Relaxed structures from a DFT study of interstitial H near the interface of Al2O3 on Si(001)

They can include metastable forms and reference structures, such as a clean host or a free molecule. Learned potentials proposed many of the starting structures, and made any amorphous part.

A periodic cell (Al54H5O93Si104, charge -1), relaxed in r2SCAN:
256
Lattice="10.8885 0 0 0 10.8885 0 0.0498 0.3116 31.9149" pbc="T T T"
O 1.394 4.234 0.062
O 3.98 7.111 0.115
Si 8.315 2.566 0.549
Si 0.178 5.283 0.531
Si 5.046 5.931 0.527
Si 5.935 10.418 0.533
Si 10.645 0.429 0.675
Si 2.512 3.177 0.692
Si 2.971 8.275 0.691
Si 7.684 8.764 0.654
Si 1.329 6.963 1.795
Si 6.751 6.971 1.843
Si 6.815 1.335 1.854
Si 9.509 4.155 1.881
Si 9.446 9.695 1.891
Si 1.38 1.541 1.957
Si 4.054 4.34 1.975
Si 4.242 9.666 2.019
Si 2.79 0.158 3.243
Si 5.468 2.844 3.153
Si 8.157 5.588 3.163
Si 10.878 8.311 3.173
Si 10.851 2.851 3.322
Si 2.66 5.662 3.302
Si 8.162 0.135 3.354
Si 5.49 8.261 3.38
Si 6.814 4.215 4.548
Si 4.114 1.54 4.601
Si 1.342 4.247 4.638
Si 9.517 6.954 4.562
Si 1.374 9.67 4.556
Si 9.527 1.496 4.686
Si 4.061 6.948 4.677
Si 6.837 9.639 4.707
Si 0.035 0.124 5.969
Si 5.453 0.161 5.989
Si 2.733 2.88 5.966
Si 8.159 2.891 5.98
Si 5.455 5.559 5.954
Si 10.874 5.613 5.971
Si 2.713 8.336 5.982
Si 8.209 8.283 6.013
Si 1.383 1.498 7.332
Si 4.101 4.223 7.329
Si 9.53 4.244 7.34
Si 6.816 6.92 7.337
Si 1.367 6.963 7.341
Si 4.082 9.682 7.344
Si 9.576 9.664 7.344
Si 6.82 1.518 7.354
Si 2.731 0.142 8.709
Si 8.21 0.146 8.691
Si 5.454 2.883 8.699
Si 10.897 2.863 8.686
Si 2.752 5.593 8.682
Si 8.184 5.59 8.714
Si 0.032 8.325 8.712
Si 5.46 8.307 8.686
Si 4.102 1.508 10.036
Si 1.382 4.23 10.03
Si 6.847 9.666 10.04
Si 9.553 1.503 10.087
Si 6.83 4.226 10.068
Si 4.117 6.939 10.067
Si 9.547 6.98 10.052
Si 1.377 9.673 10.094
Si 5.505 0.177 11.367
Si 2.73 2.849 11.382
Si 8.162 2.855 11.44
Si 0.029 5.615 11.371
Si 5.523 5.612 11.44
Si 2.749 8.294 11.423
Si 8.199 8.322 11.439
Si 10.905 0.138 11.475
Si 4.151 4.174 12.687
Si 9.529 4.288 12.708
Si 4.173 9.684 12.679
Si 1.397 1.515 12.806
Si 6.82 1.48 12.838
Si 1.371 6.932 12.785
Si 6.895 6.966 12.854
Si 9.515 9.677 12.857
Si 2.819 5.519 14.004
Si 10.841 2.94 14.05
Si 5.529 8.425 14.106
Si 2.847 10.989 14.067
Si 5.437 2.861 14.163
Si 8.267 5.572 14.229
Si 10.877 8.276 14.178
Si 8.147 0.147 14.277
Si 4.148 6.973 15.256
Si 1.445 4.184 15.357
Si 1.434 9.676 15.388
Si 9.501 1.661 15.513
Si 6.814 4.198 15.529
Si 4.103 1.466 15.562
Si 9.602 6.931 15.691
Si 6.774 9.68 15.725
Si 0.448 0.604 16.433
Si 2.158 2.277 16.57
Si 5.684 5.909 16.647
Si 2.687 8.14 16.628
Si 0.533 5.796 16.757
Si 7.958 2.741 17.025
Si 7.989 8.096 17.036
Si 5.608 0.433 17.1
O 1.58 7.017 17.158
O 6.857 6.904 17.279
O 6.989 1.386 17.494
H 4.879 5.373 17.761
O 3.643 8.706 17.786
H 0.125 0.325 17.858
O 2.214 2.357 18.228
O 0.476 5.018 18.192
O 8.293 3.385 18.439
O 8.562 8.745 18.392
O 5.212 0.382 18.721
Al 1.691 0.856 19.31
Al 1.113 3.623 19.271
O 1.567 10.037 19.254
Al 7.079 0.901 19.398
Al 3.807 8.28 19.458
O 8.841 0.629 19.584
O 2.562 4.668 19.578
O 5.51 7.642 19.592
O 0.418 2.038 19.741
Al 1.218 6.061 19.725
O 5.494 4.721 19.796
O 7.984 5.655 19.842
Al 8.702 9.655 19.927
Al 6.324 6.184 20.034
O 2.314 7.475 19.962
Al 7.659 3.802 20.131
O 10.744 7.227 20.059
O 6.625 2.303 20.298
Al 0.921 8.788 20.336
O 6.951 10.174 20.25
Al 4.536 0.207 20.445
O 2.996 1.065 20.489
Al 3.98 4.442 20.555
O 0.328 4.704 20.551
Al 9.872 1.599 20.654
Al 9.166 6.692 20.699
O 4.355 9.402 20.715
O 10.243 9.669 20.787
Al 6.114 8.733 20.988
O 9.103 3.145 21.11
O 8.136 8.164 21.098
O 4.242 3.06 21.608
O 6.175 6.637 21.785
O 5.317 0.734 21.951
Al 2.939 1.931 22.037
O 6.983 4.071 22.036
O 3.48 5.513 21.974
O 10.591 0.943 22.122
Al 5.929 2.491 22.078
Al 10.477 4.534 22.113
O 1.453 9.158 22.067
O 9.115 5.724 22.206
O 1.64 3.163 22.294
Al 10.729 10.003 22.529
O 6.341 9.18 22.747
Al 4.726 6.459 22.755
O 7.453 1.694 22.902
Al 8.404 3.149 22.936
Al 8.275 8.491 22.947
Al 2.24 4.686 22.954
O 0.785 5.646 23.015
Al 6.799 10.955 23.05
Al 7.279 5.59 23.1
O 10.06 8.246 23.111
O 2.202 0.95 23.249
O 4.055 7.952 23.242
Al 0.565 1.967 23.376
O 10.154 3.267 23.359
Al 2.473 8.723 23.398
O 8.493 10.233 23.429
O 5.313 2.701 23.994
O 5.541 5.538 23.98
Al 0.064 6.987 23.964
O 7.703 7.159 23.969
O 0.165 10.548 24.233
O 8.007 4.347 24.286
Al 4.999 9.203 24.264
O 3.022 4.155 24.421
O 5.746 10.837 24.523
O 1.534 7.791 24.594
O 3.246 9.81 24.574
Al 4.787 4.188 24.725
Al 2.003 0.329 24.977
Al 4.989 1.386 25.104
Al 9.422 10.442 25.052
O 0.99 2.111 25.159
O 10.29 6.109 25.344
O 3.338 1.525 25.633
Al 8.88 5.058 25.598
O 5.74 8.3 25.628
Al 7.456 7.699 25.666
Al 2.3 3.104 25.798
O 8.755 8.926 25.787
O 8.211 0.402 26.178
H 10.404 0.43 26.231
Al 1.982 8.366 26.263
O 7.725 6.088 26.442
O 4.496 4.317 26.499
O 1.567 10.103 26.478
O 5.747 1.951 26.617
O 1.835 4.865 26.574
O 3.48 7.393 26.75
O 9.842 4.202 26.83
Al 0.268 5.705 26.932
Al 3.387 5.663 27.054
Al 7.219 1.299 27.243
O 0.767 7.467 27.226
Al 5.195 8.097 27.405
Al 8.199 9.757 27.387
Al 0.281 10.859 27.573
O 2.699 2.839 27.708
Al 4.656 2.831 27.727
O 7.208 8.28 27.657
Al 9.608 2.953 28.01
O 7.891 2.629 28.148
O 9.875 9.69 28.101
Al 7.588 6.572 28.169
O 5.643 6.515 28.261
O 10.54 1.516 28.4
O 4.651 9.373 28.406
O 7 10.866 28.367
Al 10.607 8.113 28.534
O 9.394 6.864 28.565
O 0.475 5.183 28.699
O 4.348 1.313 28.83
Al 1.876 4.155 28.821
O 3.296 5.237 28.836
Al 2.611 1.48 28.919
O 1.674 10.913 28.898
O 5.556 3.738 28.992
Al 5.379 10.714 29.17
O 7.903 5.202 29.298
Al 4.979 5.377 29.411
Al 7.253 3.605 29.528
Al 9.764 5.382 29.624
O 9.816 3.502 29.71
O 1.602 2.678 29.88
O 0.562 8.472 29.956
Al 10.802 2.05 30.152
Al 1.324 9.916 30.333
O 5.59 10.884 30.9
O 0.333 0.409 31.04
O 5.472 5.566 31.038
O 7.466 3.142 31.169
O 10.219 5.986 31.187
H 8.147 8.704 31.183
H 3.374 2.866 31.529
O 2.554 9.646 31.493
O 9.729 1.974 31.908

A periodic cell (Al54H5O93Si104, charge -1), relaxed in r2SCAN:
256
Lattice="10.8885 0 0 0 10.8885 0 0.0498 0.3116 31.9149" pbc="T T T"
O 1.413 4.248 0.072
O 4.064 7.121 0.115
Si 8.42 2.63 0.53
Si 0.231 5.325 0.546
Si 5.144 5.956 0.526
Si 6.034 10.484 0.495
Si 10.749 0.516 0.635
Si 7.758 8.8 0.629
Si 2.559 3.21 0.671
Si 3.069 8.289 0.697
Si 6.909 1.383 1.828
Si 1.407 6.993 1.793
Si 6.831 7.012 1.84
Si 9.536 9.749 1.835
Si 9.582 4.193 1.903
Si 4.123 4.36 1.947
Si 1.452 1.589 1.972
Si 4.335 9.712 1.991
Si 5.533 2.866 3.132
Si 0.052 8.349 3.147
Si 2.859 0.178 3.228
Si 8.216 5.619 3.168
Si 8.242 0.163 3.324
Si 0.028 2.882 3.336
Si 2.731 5.68 3.288
Si 5.56 8.299 3.367
Si 6.866 4.238 4.539
Si 9.58 6.988 4.548
Si 1.433 9.692 4.541
Si 4.178 1.56 4.586
Si 1.409 4.275 4.638
Si 9.585 1.517 4.682
Si 4.125 6.976 4.66
Si 6.91 9.671 4.689
Si 5.503 5.576 5.944
Si 0.088 0.137 5.96
Si 5.51 0.176 5.976
Si 2.791 2.892 5.958
Si 8.204 2.904 5.971
Si 0.038 5.636 5.962
Si 2.762 8.348 5.968
Si 8.263 8.303 6.003
Si 1.432 1.51 7.322
Si 6.865 1.531 7.348
Si 4.149 4.237 7.321
Si 9.576 4.258 7.327
Si 6.864 6.934 7.324
Si 1.414 6.978 7.335
Si 4.131 9.694 7.328
Si 9.625 9.677 7.337
Si 2.77 0.144 8.699
Si 8.248 0.149 8.682
Si 0.046 2.867 8.674
Si 5.49 2.887 8.694
Si 2.788 5.596 8.675
Si 8.22 5.594 8.704
Si 0.068 8.329 8.708
Si 5.495 8.31 8.674
Si 4.133 1.509 10.031
Si 1.415 4.229 10.023
Si 9.579 6.979 10.045
Si 6.879 9.665 10.029
Si 9.585 1.506 10.078
Si 6.862 4.228 10.062
Si 4.149 6.94 10.058
Si 1.411 9.675 10.087
Si 5.53 0.168 11.358
Si 2.751 2.84 11.38
Si 8.187 2.849 11.435
Si 0.051 5.603 11.364
Si 5.541 5.602 11.435
Si 2.771 8.284 11.416
Si 8.217 8.311 11.431
Si 0.038 0.132 11.467
Si 4.167 4.165 12.691
Si 9.551 4.277 12.707
Si 4.193 9.673 12.668
Si 1.411 1.506 12.804
Si 6.837 1.47 12.83
Si 1.389 6.917 12.777
Si 6.91 6.95 12.849
Si 9.528 9.667 12.844
Si 2.82 5.496 14.01
Si 10.848 2.921 14.058
Si 5.53 8.398 14.099
Si 2.858 10.97 14.055
Si 5.45 2.84 14.164
Si 8.273 5.547 14.225
Si 10.879 8.252 14.159
Si 8.152 11.015 14.269
Si 4.146 6.95 15.259
Si 1.446 4.16 15.374
Si 1.437 9.649 15.359
Si 9.497 1.634 15.516
Si 6.83 4.165 15.537
Si 4.099 1.447 15.557
Si 9.601 6.913 15.679
Si 6.769 9.657 15.711
Si 0.453 0.572 16.408
Si 2.156 2.245 16.582
Si 5.684 5.874 16.639
Si 2.659 8.107 16.616
Si 0.508 5.766 16.767
Si 7.949 2.688 17.049
Si 7.975 8.069 17.017
Si 5.586 0.395 17.089
O 1.563 6.981 17.151
O 6.85 6.878 17.263
O 6.961 1.341 17.503
H 0.129 0.261 17.826
H 4.899 5.329 17.763
O 3.573 8.689 17.799
O 2.193 2.299 18.241
O 0.404 4.993 18.207
O 8.522 8.707 18.388
O 8.286 3.3 18.478
O 5.178 0.327 18.717
Al 1.044 3.575 19.25
Al 1.589 0.795 19.303
O 1.44 9.974 19.276
Al 7.012 0.825 19.413
Al 3.723 8.202 19.45
O 8.771 0.546 19.606
O 0.311 2.002 19.644
O 2.482 4.623 19.571
O 5.423 7.554 19.573
O 5.359 4.644 19.812
O 7.885 5.552 19.847
Al 1.151 5.987 19.773
Al 8.626 9.57 19.939
Al 6.22 6.084 20.032
O 2.235 7.418 19.995
O 10.672 7.136 20.087
Al 7.617 3.713 20.16
O 6.566 2.235 20.306
O 6.888 10.092 20.291
Al 0.83 8.719 20.365
Al 4.425 11.034 20.41
O 2.877 0.979 20.508
Al 9.824 1.543 20.626
Al 3.861 4.358 20.586
O 0.28 4.61 20.594
Al 9.098 6.561 20.696
O 4.274 9.338 20.683
O 10.134 9.537 20.824
Al 6.011 8.637 20.969
O 8.055 8.032 21.079
O 9.058 3.069 21.161
O 4.118 2.959 21.612
O 6.053 6.559 21.773
O 5.227 0.663 21.905
O 10.656 0.857 21.997
O 6.901 3.994 22.024
O 3.341 5.41 22.02
Al 2.824 1.813 22.085
Al 5.821 2.441 22.085
O 1.345 9.132 22.111
Al 10.41 4.366 22.156
O 9.061 5.618 22.209
O 1.531 3.015 22.389
Al 10.612 9.968 22.526
Al 4.589 6.402 22.744
O 6.215 9.068 22.721
O 7.347 1.615 22.913
Al 8.2 8.364 22.89
Al 6.67 10.861 22.895
Al 8.306 3.065 22.976
Al 2.138 4.543 23.03
O 0.676 5.504 23.108
Al 7.143 5.514 23.082
O 3.962 7.927 23.214
O 9.979 8.19 23.226
O 8.361 10.144 23.211
O 2.226 0.756 23.331
O 10.053 3.076 23.444
Al 2.396 8.708 23.417
Al 0.439 1.694 23.517
O 5.416 5.475 23.947
O 5.224 2.672 23.962
Al 10.902 6.896 24.028
O 7.621 7.076 23.96
O 10.697 10.787 24.203
O 7.917 4.336 24.253
Al 4.963 9.133 24.273
O 2.88 4.066 24.534
O 5.779 10.758 24.475
O 1.461 7.765 24.591
Al 4.661 4.137 24.749
O 3.189 9.63 24.765
Al 9.108 10.448 24.828
Al 2.273 0.461 25.133
Al 5.168 1.359 25.131
O 1.133 1.988 25.226
O 10.315 5.954 25.489
Al 8.784 5.027 25.576
Al 7.366 7.669 25.636
O 5.699 8.269 25.64
O 8.527 9.015 25.699
O 3.635 1.259 25.84
Al 1.889 3.412 26.006
O 8.562 0.584 26.161
Al 2.079 8.536 26.168
O 1.427 10.271 26.403
O 6.014 2.087 26.53
H 9.082 3.728 26.475
O 4.697 4.447 26.489
O 7.752 6.129 26.47
O 2.149 5.28 26.597
O 3.52 7.606 26.849
Al 0.555 5.944 26.952
O 0.451 3.769 27.145
O 0.782 7.716 27.134
Al 7.459 1.43 27.205
Al 3.728 5.862 27.188
Al 8.22 9.772 27.363
Al 5.197 8.222 27.459
Al 4.802 2.936 27.602
O 2.856 2.962 27.559
O 7.18 8.321 27.692
Al 0.425 10.87 27.741
Al 9.887 3.024 27.858
O 9.923 9.757 27.936
O 8.139 2.635 28.234
O 5.534 6.53 28.208
Al 7.631 6.649 28.188
O 7.084 10.936 28.219
O 10.58 1.46 28.395
Al 10.657 8.208 28.507
O 4.727 9.498 28.482
Al 1.806 4.285 28.593
O 9.368 7.062 28.636
O 0.579 5.625 28.747
O 4.488 1.451 28.755
Al 2.751 1.645 28.793
O 5.713 3.789 28.938
O 3.361 5.226 28.89
O 1.876 11.015 28.875
Al 5.489 10.869 29.128
O 8.006 5.27 29.254
Al 7.403 3.655 29.485
Al 5.024 5.347 29.453
O 10.037 3.654 29.577
Al 9.862 5.537 29.62
O 1.689 2.794 29.722
O 0.591 8.726 29.883
Al 10.926 2.163 30.088
Al 1.503 10.052 30.332
O 5.75 11.026 30.855
O 0.519 0.547 31.023
O 5.605 5.61 31.039
O 7.61 3.258 31.146
O 10.246 6.066 31.232
H 8.206 8.721 31.159
H 3.374 2.873 31.492
O 2.679 9.662 31.492
O 9.831 2.053 31.853

A periodic cell (Al54H5O93Si104, charge +1), relaxed in HSE06:
256
Lattice="10.8885 0 0 0 10.8885 0 0.0498 0.3116 31.9149" pbc="T T T"
O 1.446 4.232 0.049
O 4.03 7.081 0.126
Si 0.236 5.286 0.534
Si 6.006 10.422 0.517
Si 8.369 2.576 0.573
Si 5.116 5.927 0.552
Si 10.693 0.445 0.704
Si 2.556 3.184 0.72
Si 3.038 8.238 0.736
Si 7.734 8.764 0.673
Si 1.378 6.951 1.824
Si 6.867 1.33 1.859
Si 9.562 4.167 1.889
Si 6.802 6.977 1.869
Si 9.492 9.699 1.908
Si 1.426 1.551 1.985
Si 4.112 4.337 1.989
Si 4.306 9.674 2.012
Si 2.841 0.153 3.25
Si 5.517 2.836 3.165
Si 8.204 5.59 3.181
Si 0.035 8.312 3.189
Si 10.892 2.86 3.341
Si 2.712 5.654 3.321
Si 8.207 0.138 3.369
Si 5.538 8.272 3.392
Si 4.157 1.538 4.611
Si 6.856 4.214 4.558
Si 9.558 6.958 4.577
Si 1.419 9.671 4.565
Si 9.564 1.504 4.7
Si 1.386 4.248 4.657
Si 4.103 6.958 4.687
Si 6.88 9.643 4.723
Si 0.073 0.126 5.974
Si 5.49 0.161 6.002
Si 2.772 2.875 5.978
Si 8.192 2.893 5.995
Si 0.024 5.615 5.984
Si 5.493 5.561 5.958
Si 2.748 8.337 5.994
Si 8.246 8.284 6.026
Si 1.416 1.499 7.341
Si 4.135 4.227 7.334
Si 6.848 6.921 7.345
Si 6.851 1.521 7.366
Si 9.562 4.247 7.35
Si 1.399 6.967 7.352
Si 4.114 9.685 7.353
Si 9.61 9.669 7.35
Si 2.758 0.142 8.718
Si 8.24 0.147 8.696
Si 0.037 2.862 8.691
Si 5.48 2.885 8.707
Si 2.781 5.592 8.687
Si 8.211 5.59 8.722
Si 0.058 8.327 8.72
Si 5.486 8.306 8.691
Si 4.124 1.511 10.044
Si 1.407 4.23 10.034
Si 6.871 9.667 10.04
Si 9.576 1.506 10.092
Si 6.852 4.228 10.074
Si 4.139 6.94 10.071
Si 9.57 6.982 10.058
Si 1.399 9.677 10.101
Si 5.528 0.177 11.365
Si 2.746 2.848 11.39
Si 8.182 2.856 11.443
Si 0.05 5.613 11.371
Si 5.539 5.612 11.443
Si 2.765 8.292 11.425
Si 8.213 8.321 11.441
Si 0.034 0.14 11.479
Si 4.164 4.178 12.693
Si 9.547 4.29 12.709
Si 4.189 9.686 12.672
Si 1.407 1.519 12.816
Si 6.836 1.481 12.838
Si 1.384 6.932 12.786
Si 6.906 6.965 12.856
Si 9.524 9.681 12.852
Si 2.827 5.52 14.009
Si 10.845 2.941 14.062
Si 5.53 8.419 14.102
Si 2.861 10.988 14.059
Si 5.453 2.863 14.16
Si 8.281 5.572 14.225
Si 10.877 8.275 14.167
Si 8.156 0.145 14.277
Si 4.152 6.97 15.266
Si 1.445 4.194 15.363
Si 1.443 9.669 15.363
Si 4.106 1.473 15.549
Si 9.502 1.655 15.525
Si 6.833 4.197 15.525
Si 9.597 6.944 15.689
Si 6.772 9.676 15.714
Si 0.479 0.611 16.402
Si 2.169 2.288 16.561
Si 5.695 5.901 16.641
Si 2.671 8.133 16.619
Si 0.521 5.809 16.755
Si 7.948 2.727 17.031
Si 7.968 8.096 17.036
Si 5.596 0.426 17.078
O 1.572 7.016 17.178
O 6.846 6.903 17.31
O 6.962 1.38 17.503
H 0.185 0.325 17.838
H 4.908 5.348 17.76
O 3.579 8.722 17.806
O 2.205 2.355 18.231
O 0.437 5.043 18.208
O 8.497 8.746 18.416
O 8.258 3.339 18.472
O 5.204 0.37 18.728
Al 1.097 3.635 19.226
Al 1.615 0.865 19.278
O 1.493 10.044 19.314
Al 7.021 0.893 19.385
Al 3.722 8.284 19.46
O 8.781 0.605 19.589
O 2.535 4.686 19.563
O 5.42 7.624 19.623
O 0.351 2.073 19.669
Al 1.174 6.059 19.719
O 5.471 4.688 19.828
O 7.933 5.627 19.849
Al 8.642 9.645 19.935
Al 6.276 6.174 20.011
O 2.246 7.488 20.023
Al 7.59 3.79 20.117
O 10.697 7.207 20.086
O 6.575 2.282 20.32
O 6.907 10.189 20.349
Al 4.45 0.216 20.404
Al 0.854 8.782 20.358
O 2.899 1.053 20.518
Al 3.934 4.43 20.544
Al 9.822 1.626 20.58
O 0.335 4.683 20.58
Al 9.119 6.658 20.677
O 4.288 9.414 20.708
O 10.161 9.607 20.826
Al 6.025 8.728 20.971
O 9.062 3.153 21.137
O 8.078 8.121 21.096
O 4.154 3.053 21.625
O 6.139 6.605 21.78
O 5.192 0.743 21.945
O 10.608 0.924 21.992
O 3.426 5.498 21.975
Al 2.863 1.906 22.064
Al 5.859 2.497 22.053
O 6.931 4.054 22.051
Al 10.423 4.466 22.107
O 1.378 9.216 22.138
O 9.093 5.721 22.215
O 1.555 3.101 22.359
Al 10.641 10.044 22.517
Al 4.685 6.438 22.731
O 6.222 9.142 22.747
O 7.361 1.672 22.902
Al 8.324 3.12 22.931
Al 2.181 4.649 22.934
Al 8.224 8.456 22.892
Al 6.658 10.939 22.908
O 0.719 5.599 23.058
Al 7.252 5.584 23.073
O 10.011 8.331 23.233
O 4.007 7.926 23.256
O 8.358 10.229 23.261
O 2.131 0.959 23.388
Al 0.441 1.838 23.375
O 10.077 3.171 23.397
Al 2.439 8.684 23.385
O 5.281 2.713 23.986
O 5.524 5.571 23.984
Al 10.901 6.976 23.958
O 7.679 7.154 23.956
O 7.984 4.35 24.278
Al 5.013 9.15 24.25
O 10.757 10.925 24.263
O 3.026 4.176 24.388
O 5.699 10.827 24.499
O 1.476 7.812 24.588
Al 4.78 4.211 24.683
O 3.216 9.718 24.671
Al 9.132 10.511 24.845
Al 2.206 0.29 25.041
Al 5.022 1.412 25.099
O 0.943 2.446 25.292
O 10.278 6.123 25.382
H 0.131 2.885 25.591
Al 8.886 5.029 25.584
Al 7.413 7.67 25.641
O 5.723 8.281 25.64
O 3.337 1.57 25.651
O 8.539 9.067 25.705
Al 2.461 3.286 25.884
O 8.546 0.64 26.18
Al 2.002 8.402 26.213
O 7.745 6.076 26.429
O 1.443 10.217 26.424
O 4.436 4.276 26.467
O 5.81 1.968 26.59
O 1.909 4.966 26.562
O 9.892 4.064 26.712
O 3.479 7.453 26.766
Al 0.33 5.76 26.916
Al 3.455 5.727 27.116
Al 7.323 1.353 27.178
O 0.804 7.522 27.203
Al 5.203 8.112 27.412
Al 8.215 9.734 27.373
Al 4.724 2.842 27.74
O 7.248 8.251 27.677
O 2.749 2.887 27.756
Al 0.416 10.819 27.784
O 9.928 9.7 27.942
Al 9.64 2.933 28.009
O 7.925 2.628 28.186
O 5.611 6.494 28.202
Al 7.624 6.554 28.151
O 7.047 10.863 28.212
O 10.616 1.492 28.328
O 4.702 9.415 28.382
O 9.445 6.85 28.512
Al 10.624 8.118 28.496
O 0.495 5.173 28.641
O 4.418 1.337 28.812
Al 1.91 4.183 28.898
O 3.318 5.271 28.878
O 1.803 10.921 28.945
Al 2.69 1.531 28.977
O 5.597 3.778 28.98
Al 5.456 10.734 29.152
O 7.96 5.202 29.272
Al 5.006 5.404 29.447
Al 7.281 3.623 29.558
Al 9.811 5.383 29.622
O 9.886 3.49 29.674
O 1.628 2.683 29.894
O 0.543 8.606 29.876
Al 10.839 2.064 30.209
Al 1.397 9.937 30.408
O 5.725 10.905 30.856
O 0.399 0.431 31.049
O 5.561 5.595 31.039
O 10.321 5.991 31.149
O 7.544 3.168 31.175
H 8.207 8.696 31.205
H 3.401 2.864 31.543
O 2.62 9.587 31.509
O 9.791 1.988 31.888
